Relaxed structures from a DFT study of Cl substituting for Ni at the metastable form of the coincidence interface of NiAl(110) with N-terminated wurtzite AlN(000-1)

They can include metastable forms and reference structures, such as a clean host or a free molecule. Learned potentials proposed many of the starting structures, and made any amorphous part.

A periodic cell (Al98ClN44Ni53), relaxed in r2SCAN with the first 38 atoms held:
196
Lattice="0 8.0993 0 -11.4542 0 0 0.1889 -0.3385 24.4539" pbc="T T T"
N -10.871 3.323 20.532
N -3.589 7.029 20.545
N -6.723 7.764 20.53
N -9.821 0.411 20.607
N -1.492 1.144 20.635
N -4.625 1.876 20.607
N -7.736 2.589 20.554
N -2.55 4.084 20.575
N -5.661 4.83 20.601
N -8.753 5.549 20.598
N -0.423 6.28 20.581
Al -6.376 1.395 21.144
Al -10.5 5.042 21.148
Al -2.197 5.852 21.076
Al -5.342 6.616 21.146
Al -3.248 0.661 21.201
Al -9.485 2.189 21.177
Al -1.157 2.929 21.226
Al -7.391 4.315 21.241
Al -8.442 7.317 21.246
Al -0.1 -0.074 21.276
Al -4.289 3.638 21.269
Ni -6.408 7.71 23.436
Ni -9.312 3.598 23.514
Ni -3.569 7.716 23.55
Ni -0.73 3.635 23.642
Al -10.753 1.602 23.724
Al -7.868 1.613 23.695
Al -4.984 1.639 23.67
Al -2.144 1.629 23.71
Ni -6.478 3.649 23.66
Ni -3.63 3.664 23.713
Al -7.865 5.667 23.731
Al -5.024 5.658 23.745
Ni -9.245 7.667 23.692
Ni -0.677 7.699 23.726
Al -10.72 5.675 23.776
Al -2.141 5.668 23.79
Al -10.889 3.958 1.202
Al -8.058 3.955 1.211
Al -5.197 3.969 1.245
Al -2.316 3.972 1.234
Al -10.89 8.013 1.249
Al -8.002 8.014 1.204
Al -5.192 8.029 1.166
Al -2.343 8.025 1.219
Ni -9.459 1.911 1.258
Ni -0.893 1.937 1.283
Ni -6.604 1.956 1.252
Ni -3.765 1.966 1.283
Ni -9.442 5.986 1.301
Ni -6.616 5.974 1.309
Ni -3.781 6.001 1.28
Ni -0.875 5.996 1.277
Ni -9.465 3.943 3.243
Ni -0.869 3.945 3.242
Ni -6.581 8 3.233
Ni -3.741 8.009 3.239
Al -10.899 1.923 3.261
Al -8.024 1.922 3.264
Al -5.16 1.924 3.268
Al -2.3 1.924 3.27
Ni -3.729 3.948 3.279
Ni -6.593 3.951 3.274
Al -10.896 5.969 3.28
Al -8.024 5.971 3.299
Al -5.157 5.979 3.292
Al -2.305 5.978 3.271
Ni -9.451 7.992 3.264
Ni -0.88 7.998 3.261
Ni -9.484 1.908 5.247
Ni -6.553 1.926 5.251
Ni -3.683 1.912 5.276
Ni -0.869 1.903 5.292
Al -10.9 3.938 5.287
Al -8.029 3.937 5.269
Al -5.132 3.934 5.294
Al -2.262 3.933 5.298
Ni -3.684 5.944 5.295
Ni -9.476 5.972 5.297
Ni -6.555 5.952 5.306
Ni -0.877 5.971 5.29
Al -10.897 7.986 5.278
Al -7.999 7.982 5.259
Al -5.126 7.98 5.287
Al -2.291 7.982 5.302
Al -8.017 1.878 7.176
Al -10.882 1.89 7.308
Al -5.096 1.879 7.263
Ni -9.466 3.934 7.297
Ni -6.576 3.914 7.292
Ni -3.656 3.892 7.303
Al -10.906 5.937 7.317
Al -8.011 5.942 7.255
Al -5.089 5.94 7.302
Ni -9.452 7.966 7.266
Ni -6.558 7.954 7.295
Ni -0.837 7.975 7.337
Al -2.257 1.883 7.382
Ni -0.852 3.903 7.377
Al -2.264 5.936 7.378
Ni -3.65 7.972 7.362
Ni -6.612 1.886 9.11
Ni -9.34 1.834 9.187
Ni -9.431 5.925 9.221
Ni -6.562 5.96 9.186
Al -7.954 -0.119 9.315
Al -8.017 3.812 9.27
Al -5.151 3.886 9.251
Al -10.77 7.919 9.336
Al -5.158 7.966 9.308
Ni -3.786 1.887 9.425
Al -10.788 3.854 9.361
Al -2.312 3.87 9.384
Al -2.183 7.951 9.386
Ni -0.723 1.828 9.47
Ni -3.74 5.931 9.466
Ni -0.805 5.851 9.476
Cl -7.368 5.061 11.12
Ni -3.656 -0.011 11.199
Al -5.699 1.752 11.23
Ni -0.834 3.747 11.229
Ni -0.581 -0.115 11.306
Al -10.318 1.847 11.317
Ni -3.933 3.828 11.252
Al -10.718 5.761 11.345
Al -5.128 6.116 11.339
Ni -9.22 7.645 11.268
Al -2.24 5.923 11.404
Al -2.331 1.925 11.506
N -6.335 1.492 13.003
N -3.239 0.776 13.112
N -9.621 2.199 13.057
N -1.27 2.9 13.107
N -5.378 6.567 13.135
N -8.534 7.393 13.117
N -4.321 3.687 13.195
N -10.601 5.199 13.154
N -0.192 -0.011 13.252
N -2.246 5.89 13.282
Al -6.771 7.813 13.602
Al -9.891 0.435 13.741
Al -7.82 2.632 13.66
Al -10.937 3.42 13.688
N -7.477 4.407 13.663
Al -3.626 7.1 13.731
Al -1.501 1.146 13.838
Al -4.636 1.943 13.758
Al -2.602 4.126 13.763
Al -5.709 4.818 13.821
Al -8.83 5.64 13.767
Al -0.512 6.36 13.821
N -6.732 7.77 15.55
N -9.887 0.426 15.633
N -4.649 1.885 15.635
N -7.798 2.518 15.6
N -10.91 3.376 15.598
N -3.617 7.074 15.632
N -1.535 1.166 15.689
N -2.56 4.092 15.66
N -5.624 4.835 15.697
N -8.883 5.626 15.67
N -0.503 6.313 15.696
Al -7.456 4.365 15.98
Al -0.147 -0.03 16.249
Al -3.28 0.713 16.245
Al -6.404 1.411 16.191
Al -9.529 2.166 16.201
Al -1.184 2.925 16.234
Al -4.302 3.64 16.244
Al -10.57 5.129 16.235
Al -2.25 5.861 16.221
Al -5.364 6.598 16.201
Al -8.487 7.353 16.195
N -7.432 4.391 18.029
N -0.141 -0.009 18.139
N -3.262 0.73 18.132
N -6.378 1.449 18.09
N -9.52 2.187 18.094
N -1.184 2.927 18.118
N -4.306 3.654 18.129
N -10.55 5.131 18.126
N -2.229 5.876 18.123
N -5.356 6.617 18.099
N -8.476 7.357 18.097
Al -7.762 2.652 18.63
Al -9.841 0.435 18.703
Al -1.512 1.175 18.724
Al -4.647 1.908 18.701
Al -10.887 3.369 18.662
Al -2.567 4.107 18.686
Al -5.706 4.843 18.657
Al -8.775 5.577 18.654
Al -0.462 6.324 18.68
Al -3.614 7.064 18.658
Al -6.736 7.797 18.651

A periodic cell (Al98ClN44Ni53), relaxed in r2SCAN with the first 38 atoms held:
196
Lattice="0 8.0993 0 -11.4542 0 0 0.1889 -0.3385 24.4539" pbc="T T T"
N -10.871 3.323 20.532
N -3.589 7.029 20.545
N -6.723 7.764 20.53
N -9.821 0.411 20.607
N -1.492 1.144 20.635
N -4.625 1.876 20.607
N -7.736 2.589 20.554
N -2.55 4.084 20.575
N -5.661 4.83 20.601
N -8.753 5.549 20.598
N -0.423 6.28 20.581
Al -6.376 1.395 21.144
Al -10.5 5.042 21.148
Al -2.197 5.852 21.076
Al -5.342 6.616 21.146
Al -3.248 0.661 21.201
Al -9.485 2.189 21.177
Al -1.157 2.929 21.226
Al -7.391 4.315 21.241
Al -8.442 7.317 21.246
Al -0.1 -0.074 21.276
Al -4.289 3.638 21.269
Ni -6.408 7.71 23.436
Ni -9.312 3.598 23.514
Ni -3.569 7.716 23.55
Ni -0.73 3.635 23.642
Al -10.753 1.602 23.724
Al -7.868 1.613 23.695
Al -4.984 1.639 23.67
Al -2.144 1.629 23.71
Ni -6.478 3.649 23.66
Ni -3.63 3.664 23.713
Al -7.865 5.667 23.731
Al -5.024 5.658 23.745
Ni -9.245 7.667 23.692
Ni -0.677 7.699 23.726
Al -10.72 5.675 23.776
Al -2.141 5.668 23.79
Al -10.928 3.976 1.209
Al -8.091 3.976 1.207
Al -5.231 3.992 1.243
Al -2.353 3.992 1.238
Al -8.037 8.037 1.209
Al -5.231 8.049 1.163
Al -2.379 8.045 1.218
Ni -9.49 1.932 1.261
Ni -6.637 1.98 1.264
Ni -3.808 1.985 1.282
Ni -0.93 1.955 1.278
Ni -9.477 6.009 1.306
Ni -6.651 5.998 1.306
Ni -3.813 6.024 1.279
Ni -0.906 6.016 1.284
Al -10.924 8.034 1.256
Ni -3.821 -0.042 3.233
Ni -9.517 3.991 3.234
Ni -6.641 8.047 3.243
Al -10.961 1.972 3.265
Al -8.077 1.972 3.271
Al -5.229 1.975 3.281
Al -2.386 1.974 3.268
Ni -6.653 4.003 3.281
Ni -3.81 3.998 3.282
Ni -0.946 3.991 3.251
Al -10.963 6.02 3.288
Al -8.084 6.023 3.297
Al -5.22 6.029 3.29
Al -2.379 6.025 3.279
Ni -9.504 8.047 3.27
Ni -0.956 8.048 3.262
Al -10.978 -0.04 5.264
Al -8.082 -0.036 5.288
Al -5.234 -0.041 5.318
Al -2.422 -0.041 5.283
Ni -9.542 1.984 5.253
Ni -6.637 1.995 5.285
Ni -3.813 1.988 5.309
Ni -0.998 1.984 5.259
Al -10.989 4.013 5.261
Al -8.11 4.011 5.274
Al -5.231 4.008 5.319
Al -2.398 4.012 5.297
Ni -9.542 6.047 5.288
Ni -6.642 6.021 5.287
Ni -3.817 6.027 5.318
Ni -0.996 6.048 5.319
Al -11.043 1.988 7.223
Al -8.095 1.995 7.232
Ni -9.558 -0.011 7.306
Ni -0.996 -0.033 7.251
Ni -9.575 3.997 7.275
Ni -6.692 4.025 7.318
Ni -1.01 4.034 7.305
Al -11.008 6.028 7.264
Al -8.104 6.055 7.254
Ni -6.672 -0.032 7.355
Ni -3.81 -0.004 7.388
Al -5.266 1.995 7.368
Al -2.383 1.992 7.389
Ni -3.822 3.993 7.368
Al -2.411 6.041 7.39
Al -5.238 6.051 7.358
Ni -9.517 1.997 9.116
Al -10.987 4.011 9.223
Ni -9.535 6.066 9.199
Al -10.996 7.958 9.191
Al -2.295 -0.041 9.344
Al -5.354 4.043 9.345
Al -8.213 4.125 9.298
Ni -6.749 6.06 9.312
Al -8.133 -0.023 9.386
Al -5.317 -0.002 9.393
Ni -6.885 2.073 9.39
Al -2.467 3.996 9.381
Ni -3.91 1.996 9.479
Ni -0.86 5.929 9.495
Ni -3.871 6.062 9.487
Cl -11.208 1.793 10.674
Ni -3.665 0.031 11.182
Ni -0.998 3.912 11.2
Al -8.586 2.318 11.26
Ni -4.076 3.945 11.303
Ni -6.921 4.168 11.262
Al -10.569 5.802 11.312
Ni -8.173 6.647 11.263
Ni -0.677 7.784 11.268
Al -5.681 1.945 11.375
Al -2.332 5.976 11.406
Al -5.378 6.222 11.36
Al -2.61 2.083 11.648
N -9.311 2.168 13.009
N -1.201 2.887 13.049
N -3.168 0.787 13.145
N -6.218 1.458 13.149
N -10.506 5.147 13.103
N -8.371 7.298 13.099
N -0.071 -0.049 13.171
N -7.316 4.368 13.213
N -5.28 6.585 13.217
N -4.2 3.64 13.275
N -2.18 5.894 13.292
Al -9.747 0.39 13.593
Al -10.807 3.342 13.566
Al -8.705 5.552 13.682
Al -3.548 7.106 13.748
Al -6.659 7.79 13.673
Al -1.382 1.116 13.775
Al -7.616 2.638 13.767
Al -2.491 4.131 13.785
Al -5.596 4.815 13.769
Al -0.417 6.334 13.773
Al -4.539 1.91 13.858
N -9.776 0.405 15.542
N -10.821 3.328 15.513
N -1.443 1.139 15.644
N -7.687 2.599 15.641
N -8.741 5.542 15.598
N -6.665 7.777 15.6
N -4.565 1.874 15.708
N -2.477 4.084 15.671
N -5.607 4.819 15.665
N -0.399 6.285 15.658
N -3.539 7.061 15.652
Al -0.045 -0.048 16.199
Al -6.325 1.412 16.229
Al -9.449 2.144 16.159
Al -1.098 2.898 16.202
Al -4.235 3.647 16.244
Al -7.364 4.373 16.203
Al -10.476 5.082 16.173
Al -2.155 5.855 16.214
Al -5.295 6.589 16.196
Al -8.419 7.313 16.157
Al -3.182 0.698 16.257
N -0.087 -0.021 18.104
N -3.207 0.724 18.139
N -6.342 1.445 18.112
N -9.473 2.173 18.064
N -1.131 2.913 18.094
N -4.265 3.66 18.128
N -7.386 4.391 18.102
N -10.497 5.111 18.083
N -2.175 5.87 18.116
N -5.313 6.605 18.094
N -8.444 7.335 18.069
Al -6.704 7.783 18.647
Al -9.804 0.425 18.695
Al -1.46 1.164 18.722
Al -4.601 1.905 18.703
Al -7.731 2.632 18.656
Al -10.845 3.357 18.655
Al -2.518 4.1 18.68
Al -5.646 4.846 18.695
Al -8.755 5.58 18.683
Al -0.414 6.314 18.668
Al -3.568 7.058 18.658

A periodic cell (Al98ClN44Ni53), relaxed in r2SCAN with the first 38 atoms held:
196
Lattice="0 8.0993 0 -11.4542 0 0 0.1889 -0.3385 24.4539" pbc="T T T"
N -10.871 3.323 20.532
N -3.589 7.029 20.545
N -6.723 7.764 20.53
N -9.821 0.411 20.607
N -1.492 1.144 20.635
N -4.625 1.876 20.607
N -7.736 2.589 20.554
N -2.55 4.084 20.575
N -5.661 4.83 20.601
N -8.753 5.549 20.598
N -0.423 6.28 20.581
Al -6.376 1.395 21.144
Al -10.5 5.042 21.148
Al -2.197 5.852 21.076
Al -5.342 6.616 21.146
Al -3.248 0.661 21.201
Al -9.485 2.189 21.177
Al -1.157 2.929 21.226
Al -7.391 4.315 21.241
Al -8.442 7.317 21.246
Al -0.1 -0.074 21.276
Al -4.289 3.638 21.269
Ni -6.408 7.71 23.436
Ni -9.312 3.598 23.514
Ni -3.569 7.716 23.55
Ni -0.73 3.635 23.642
Al -10.753 1.602 23.724
Al -7.868 1.613 23.695
Al -4.984 1.639 23.67
Al -2.144 1.629 23.71
Ni -6.478 3.649 23.66
Ni -3.63 3.664 23.713
Al -7.865 5.667 23.731
Al -5.024 5.658 23.745
Ni -9.245 7.667 23.692
Ni -0.677 7.699 23.726
Al -10.72 5.675 23.776
Al -2.141 5.668 23.79
Ni -6.627 1.963 1.248
Al -10.91 3.962 1.202
Al -8.08 3.96 1.207
Al -5.219 3.975 1.241
Al -2.337 3.976 1.231
Al -8.028 8.019 1.211
Al -5.216 8.033 1.165
Al -2.363 8.029 1.218
Ni -9.479 1.917 1.255
Ni -0.913 1.938 1.282
Ni -3.788 1.969 1.278
Ni -9.463 5.992 1.302
Ni -6.643 5.981 1.313
Ni -3.799 6.009 1.281
Ni -0.889 5.999 1.28
Al -10.908 8.016 1.254
Ni -9.502 3.949 3.231
Ni -0.91 3.95 3.234
Ni -6.622 8.001 3.235
Ni -3.783 8.013 3.239
Al -10.937 1.931 3.264
Al -8.062 1.929 3.264
Al -5.199 1.932 3.26
Al -2.349 1.932 3.264
Ni -6.636 3.959 3.27
Ni -3.772 3.962 3.268
Al -10.929 5.978 3.294
Al -8.073 5.981 3.309
Al -5.201 5.986 3.292
Al -2.339 5.985 3.274
Ni -9.492 8.013 3.282
Ni -0.919 8.004 3.264
Ni -6.595 1.927 5.24
Ni -9.537 1.92 5.267
Ni -3.754 1.92 5.284
Ni -0.952 1.916 5.274
Al -8.084 3.949 5.258
Al -5.186 3.948 5.281
Al -2.339 3.948 5.288
Al -10.965 3.952 5.266
Ni -9.533 5.983 5.342
Ni -6.623 5.955 5.312
Ni -3.748 5.962 5.292
Ni -0.932 5.987 5.311
Al -10.953 7.992 5.287
Al -8.053 7.991 5.27
Al -5.188 7.991 5.285
Al -2.358 7.994 5.302
Al -8.049 1.9 7.171
Al -11.003 1.889 7.264
Al -5.191 1.918 7.285
Ni -9.548 3.886 7.257
Ni -3.76 3.918 7.32
Ni -0.961 3.937 7.325
Ni -6.631 3.99 7.262
Al -8.104 5.969 7.315
Al -5.15 5.974 7.308
Ni -9.502 7.988 7.298
Ni -6.609 7.966 7.295
Ni -0.931 7.984 7.319
Ni -3.764 -0.1 7.372
Al -2.354 1.901 7.381
Al -10.94 5.938 7.371
Al -2.349 5.958 7.373
Ni -9.488 1.868 9.115
Ni -6.687 1.972 9.157
Al -8.088 3.831 9.168
Ni -6.576 5.994 9.228
Al -8.018 -0.011 9.296
Al -10.982 3.83 9.26
Al -5.266 3.973 9.307
Al -10.87 7.912 9.293
Al -5.275 -0.083 9.385
Al -2.277 -0.131 9.377
Al -2.432 3.881 9.379
Ni -0.86 1.8 9.452
Ni -3.915 1.908 9.458
Ni -0.922 5.876 9.477
Ni -3.768 6.001 9.479
Cl -8.957 5.309 10.732
Ni -3.682 -0.059 11.216
Ni -0.922 3.67 11.202
Ni -6.787 4.267 11.215
Al -10.424 1.919 11.267
Al -5.812 1.894 11.299
Ni -4.04 3.857 11.303
Ni -7.634 7.006 11.285
Ni -0.609 7.909 11.274
Al -11.048 5.645 11.445
Al -2.367 5.881 11.431
Al -5.311 6.191 11.377
Al -2.474 1.93 11.514
N -9.59 2.172 12.982
N -3.176 0.78 13.104
N -6.272 1.486 13.086
N -1.213 2.914 13.125
N -8.385 7.357 13.122
N -0.117 -0.017 13.203
N -7.363 4.378 13.167
N -10.577 5.223 13.222
N -5.28 6.583 13.239
N -4.233 3.672 13.268
N -2.189 5.896 13.307
Al -7.767 2.631 13.578
Al -9.793 0.392 13.657
Al -10.897 3.417 13.678
Al -8.734 5.6 13.677
Al -6.667 7.819 13.666
Al -1.422 1.153 13.806
Al -4.573 1.935 13.785
Al -2.528 4.13 13.792
Al -5.649 4.805 13.773
Al -3.556 7.106 13.763
Al -0.469 6.386 13.867
N -7.75 2.598 15.535
N -9.814 0.407 15.581
N -10.859 3.36 15.59
N -8.765 5.561 15.596
N -6.68 7.79 15.595
N -1.48 1.16 15.669
N -4.596 1.882 15.657
N -2.511 4.101 15.686
N -5.643 4.822 15.666
N -0.442 6.32 15.725
N -3.56 7.072 15.662
Al -0.083 -0.018 16.243
Al -6.367 1.439 16.177
Al -9.475 2.158 16.162
Al -1.137 2.92 16.231
Al -4.269 3.648 16.229
Al -7.403 4.359 16.163
Al -10.496 5.114 16.199
Al -2.195 5.865 16.245
Al -5.323 6.595 16.19
Al -8.43 7.324 16.16
Al -3.225 0.715 16.256
N -0.106 -0.004 18.133
N -3.232 0.734 18.14
N -6.363 1.459 18.082
N -9.482 2.179 18.068
N -1.153 2.925 18.115
N -4.285 3.663 18.12
N -7.406 4.387 18.08
N -10.508 5.127 18.102
N -2.197 5.877 18.138
N -5.33 6.609 18.093
N -8.454 7.341 18.073
Al -6.715 7.795 18.638
Al -9.813 0.431 18.698
Al -1.483 1.175 18.729
Al -4.625 1.913 18.697
Al -7.744 2.637 18.655
Al -10.857 3.365 18.654
Al -2.542 4.105 18.684
Al -5.667 4.848 18.683
Al -8.762 5.584 18.681
Al -0.43 6.324 18.674
Al -3.589 7.066 18.66

A slab (Al98ClN44Ni53, net moment 6.8 μB), relaxed in r2SCAN with the first 38 atoms held:
196
Lattice="0 8.0993 0 -11.4542 0 0 0 0 35.63" pbc="T T F"
N -9.821 0.411 13.834
N -4.625 1.876 13.835
N -7.736 2.589 13.781
N -10.871 3.323 13.76
N -2.55 4.084 13.802
N -5.661 4.83 13.828
N -8.753 5.549 13.825
N -0.423 6.28 13.809
N -3.589 7.029 13.772
N -6.723 7.764 13.758
N -1.492 1.144 13.863
Al -2.197 5.852 14.303
Al -3.248 0.661 14.429
Al -6.376 1.395 14.372
Al -9.485 2.189 14.405
Al -10.5 5.042 14.375
Al -5.342 6.616 14.374
Al -1.157 2.929 14.454
Al -4.289 3.638 14.496
Al -7.391 4.315 14.469
Al -8.442 7.317 14.474
Al -0.1 8.026 14.504
Ni -9.312 3.598 16.742
Ni -6.408 7.71 16.663
Ni -3.569 7.716 16.778
Al -7.868 1.613 16.922
Al -4.984 1.639 16.898
Al -2.144 1.629 16.937
Ni -6.478 3.649 16.888
Ni -0.73 3.635 16.87
Ni -3.63 3.664 16.94
Ni -9.245 7.667 16.92
Al -10.753 1.602 16.951
Al -10.72 5.675 17.004
Al -7.865 5.667 16.959
Al -5.024 5.658 16.972
Al -2.141 5.668 17.018
Ni -0.677 7.699 16.954
N -6.366 1.45 6.545
N -4.283 3.671 6.541
N -10.532 5.139 6.515
N -0.119 8.079 6.5
N -3.243 0.728 6.624
N -9.49 2.199 6.629
N -1.165 2.924 6.631
N -7.407 4.399 6.618
N -2.197 5.879 6.64
N -5.324 6.611 6.552
N -8.446 7.353 6.626
Al -9.89 0.412 6.948
Al -1.443 1.11 6.947
Al -4.662 1.942 6.921
Al -5.611 4.864 6.918
Al -0.391 6.337 6.904
Al -6.646 7.802 6.928
Al -7.696 2.593 6.961
Al -10.859 3.439 6.965
Al -2.588 4.093 6.974
Al -8.842 5.564 6.952
Al -3.63 7.045 6.976
N -9.813 0.405 8.892
N -1.506 1.153 8.892
N -4.601 1.864 8.894
N -7.755 2.628 8.901
N -10.869 3.333 8.909
N -2.522 4.093 8.912
N -5.671 4.809 8.892
N -8.77 5.562 8.896
N -0.459 6.295 8.902
N -3.558 7.034 8.92
N -6.716 7.764 8.903
Al -3.238 0.702 9.441
Al -6.358 1.428 9.38
Al -9.488 2.158 9.433
Al -1.162 2.898 9.439
Al -4.288 3.633 9.395
Al -7.402 4.382 9.434
Al -10.53 5.114 9.389
Al -2.183 5.85 9.442
Al -5.333 6.575 9.38
Al -8.447 7.32 9.431
Al -0.121 8.058 9.394
N -6.363 1.452 11.326
N -9.49 2.177 11.346
N -4.291 3.659 11.337
N -10.521 5.129 11.338
N -5.331 6.599 11.326
N -8.465 7.338 11.349
N -0.123 8.087 11.344
N -3.239 0.724 11.365
N -1.17 2.917 11.353
N -7.407 4.394 11.354
N -2.197 5.866 11.37
Al -6.712 7.788 11.837
Al -9.833 0.425 11.903
Al -1.494 1.164 11.92
Al -4.625 1.907 11.886
Al -7.742 2.629 11.862
Al -10.872 3.365 11.854
Al -2.551 4.099 11.882
Al -5.661 4.844 11.888
Al -8.776 5.579 11.894
Al -0.437 6.321 11.871
Al -3.59 7.057 11.851
Al -10.716 3.633 18.892
Al -7.887 3.632 18.889
Al -5.026 3.645 18.928
Al -2.143 3.646 18.926
Al -10.715 7.69 18.941
Al -7.834 7.692 18.89
Al -5.023 7.704 18.854
Al -2.168 7.701 18.912
Ni -9.284 1.591 18.952
Ni -6.434 1.634 18.951
Ni -3.597 1.637 18.977
Ni -0.718 1.614 18.977
Ni -9.268 5.664 18.991
Ni -6.448 5.653 18.998
Ni -3.608 5.677 18.975
Ni -0.698 5.671 18.975
Ni -9.293 3.64 20.931
Ni -0.701 3.643 20.935
Ni -6.438 7.694 20.928
Ni -3.596 7.699 20.932
Al -10.722 1.617 20.965
Al -7.868 1.616 20.969
Al -5.02 1.618 20.972
Al -2.148 1.619 20.972
Ni -6.45 3.643 20.96
Ni -3.586 3.645 20.965
Al -10.724 5.667 20.979
Al -7.868 5.668 20.994
Al -5.014 5.673 20.985
Al -2.148 5.673 20.976
Ni -9.28 7.691 20.967
Ni -0.712 7.695 20.961
Ni -9.298 1.615 22.995
Ni -6.448 1.631 22.989
Ni -3.589 1.62 22.981
Ni -0.696 1.611 22.976
Al -10.72 3.644 22.983
Al -7.886 3.642 22.988
Al -5.022 3.643 22.989
Al -2.127 3.645 22.972
Ni -9.298 5.677 23.009
Ni -6.443 5.656 23.003
Ni -3.586 5.665 22.995
Ni -0.703 5.676 22.993
Al -10.719 7.693 22.987
Al -7.857 7.696 23.004
Al -5.027 7.694 22.992
Al -2.152 7.692 22.985
Al -10.709 1.619 25.015
Al -7.87 1.618 25.017
Al -5.036 1.614 25.018
Al -2.149 1.612 24.953
Ni -6.479 3.644 25.024
Ni -3.575 3.646 24.971
Ni -0.675 3.64 25.02
Al -10.728 5.666 25.015
Al -7.865 5.668 25.017
Al -5.033 5.673 25.026
Al -2.127 5.673 24.989
Ni -3.614 7.69 25.02
Ni -0.662 7.693 25.022
Ni -9.289 3.645 25.059
Ni -9.288 7.69 25.052
Ni -6.464 7.694 25.088
Ni -0.745 1.616 26.932
Ni -9.288 1.609 27.011
Ni -6.489 1.638 27.044
Ni -3.56 1.593 26.967
Al -4.977 3.642 26.952
Al -2.162 3.648 26.957
Ni -6.491 5.647 27.048
Ni -9.306 5.673 26.96
Ni -3.556 5.693 26.976
Ni -0.669 5.671 27.049
Al -2.139 7.687 26.95
Al -10.682 3.639 27.123
Al -10.666 7.696 27.135
Al -5.088 7.692 27.123
Al -7.905 3.648 27.192
Al -7.882 7.685 27.17
Ni -6.162 3.646 28.865
Ni -3.533 3.644 28.906
Ni -0.864 3.634 28.874
Ni -3.5 7.693 28.887
Ni -0.845 7.702 28.883
Al -10.876 1.621 28.957
Al -4.947 1.603 29.03
Al -4.952 5.688 29.033
Al -10.772 5.659 29.091
Al -2.174 1.62 29.162
Al -2.17 5.667 29.158
Cl -9.603 5.626 30.865
